Relaxed structures: Fm-3m LiBr(100) on F-43m SiGe(110)

3 cells of LiBr(100) on 2 of SiGe(110), with [011] along [1-10]; the film is strained by +1.6% and −4.2% in the plane and +1.0% along its normal. The learned potential PET-MAD placed the film on the substrate, for up to three pairs of terminations. DFT then relaxed up to 6 Å on each side of the interface, with the rest of the substrate held and the rest of the film rigid, and the same atoms of each slab alone.

The interface (21 Br, 24 Ge, 4 H, 21 Li and 24 Si atoms), relaxed in r2SCAN+rVV10:
94
Lattice="3.9106 0 0 0 11.061 0 0 0 56" pbc="T T F"
H 1.962 3.64 6.826
H 1.962 9.171 6.826
H 0.014 0.519 6.856
H 0.014 6.05 6.856
Si 0.007 1.399 8.064
Ge 1.963 2.748 8.079
Si 0.007 6.929 8.064
Ge 1.963 8.278 8.079
Ge 0.007 0.002 9.999
Si 1.961 4.153 9.998
Ge 0.007 5.533 9.999
Si 1.961 9.684 9.998
Si 0.003 1.384 11.951
Ge 1.959 2.766 11.953
Si 0.003 6.914 11.951
Ge 1.959 8.297 11.953
Ge 0 0 13.907
Si 1.955 4.148 13.907
Ge 0 5.53 13.907
Si 1.955 9.678 13.907
Si 0 1.383 15.862
Ge 1.955 2.765 15.862
Si 0 6.913 15.862
Ge 1.955 8.296 15.862
Ge 0 0 17.818
Si 1.955 4.148 17.818
Ge 0 5.53 17.818
Si 1.955 9.678 17.818
Si 0 1.383 19.773
Ge 1.955 2.765 19.773
Si 0 6.913 19.773
Ge 1.955 8.296 19.773
Ge 0 0 21.728
Si 1.955 4.148 21.728
Ge 0 5.53 21.728
Si 1.955 9.678 21.728
Si 0 1.383 23.684
Ge 1.955 2.765 23.684
Si 0 6.913 23.684
Ge 1.955 8.296 23.684
Si 1.954 4.177 25.614
Ge 3.91 5.557 25.649
Ge 3.91 11.059 25.647
Si 1.955 9.666 25.662
Ge 1.954 2.721 27.538
Si 3.909 1.36 27.613
Si 3.91 6.905 27.628
Ge 1.954 8.296 27.664
Si 1.954 4.485 29.079
Si 1.953 9.962 29.389
Ge 3.908 0.251 29.723
Ge 3.909 5.673 29.747
Br 1.952 8.95 31.645
Li 3.905 7.108 32.005
Li 3.903 0.477 32.418
Br 1.948 2.062 32.694
Li 3.903 3.87 32.996
Br 1.948 5.628 32.96
Br 3.901 0.024 35.243
Li 1.946 1.925 35.389
Li 1.944 5.688 35.543
Br 3.901 7.523 35.508
Br 3.902 3.748 35.58
Li 1.945 9.274 35.649
Li 3.901 0.094 38.239
Br 1.946 1.937 38.239
Li 3.901 3.781 38.239
Br 1.946 5.624 38.239
Li 3.901 7.468 38.239
Br 1.946 9.311 38.239
Br 3.901 0.094 40.987
Li 1.946 1.937 40.987
Br 3.901 3.781 40.987
Li 1.946 5.624 40.987
Br 3.901 7.468 40.987
Li 1.946 9.311 40.987
Li 3.901 0.094 43.735
Br 1.946 1.937 43.735
Li 3.901 3.781 43.735
Br 1.946 5.624 43.735
Li 3.901 7.468 43.735
Br 1.946 9.311 43.735
Br 3.906 0.092 46.437
Br 3.906 3.779 46.437
Br 3.906 7.466 46.437
Li 1.959 1.944 46.524
Li 1.959 5.631 46.524
Li 1.959 9.318 46.524
Li 3.899 0.094 49.006
Li 3.899 3.781 49.006
Li 3.899 7.468 49.006
Br 1.943 1.933 49.25
Br 1.943 5.62 49.25
Br 1.943 9.307 49.25

The strained slab of Fm-3m LiBr(100) alone (21 Br and 21 Li atoms), relaxed in r2SCAN+rVV10:
42
Lattice="3.9106 0 0 0 11.061 0 0 0 30.24" pbc="T T F"
Br 1.95 1.949 6.859
Br 1.951 5.637 6.861
Br 1.955 9.324 6.86
Li 3.901 0.115 7.108
Li 0 3.802 7.104
Li 3.904 7.493 7.107
Li 1.948 1.959 9.574
Li 1.94 5.644 9.569
Li 1.942 9.328 9.577
Br 3.895 0.103 9.674
Br 3.897 3.791 9.675
Br 3.898 7.474 9.674
Li 3.9 0.108 12.37
Br 1.944 1.951 12.37
Li 3.9 3.795 12.37
Br 1.944 5.638 12.37
Li 3.9 7.482 12.37
Br 1.944 9.325 12.37
Br 3.9 0.108 15.118
Li 1.944 1.951 15.118
Br 3.9 3.795 15.118
Li 1.944 5.638 15.118
Br 3.9 7.482 15.118
Li 1.944 9.325 15.118
Li 3.9 0.108 17.866
Br 1.944 1.951 17.866
Li 3.9 3.795 17.866
Br 1.944 5.638 17.866
Li 3.9 7.482 17.866
Br 1.944 9.325 17.866
Br 3.905 0.106 20.568
Br 3.905 3.793 20.568
Br 3.905 7.48 20.568
Li 1.958 1.958 20.655
Li 1.958 5.645 20.655
Li 1.958 9.332 20.655
Li 3.897 0.108 23.137
Li 3.897 3.795 23.137
Li 3.897 7.482 23.137
Br 1.942 1.947 23.381
Br 1.942 5.634 23.381
Br 1.942 9.321 23.381
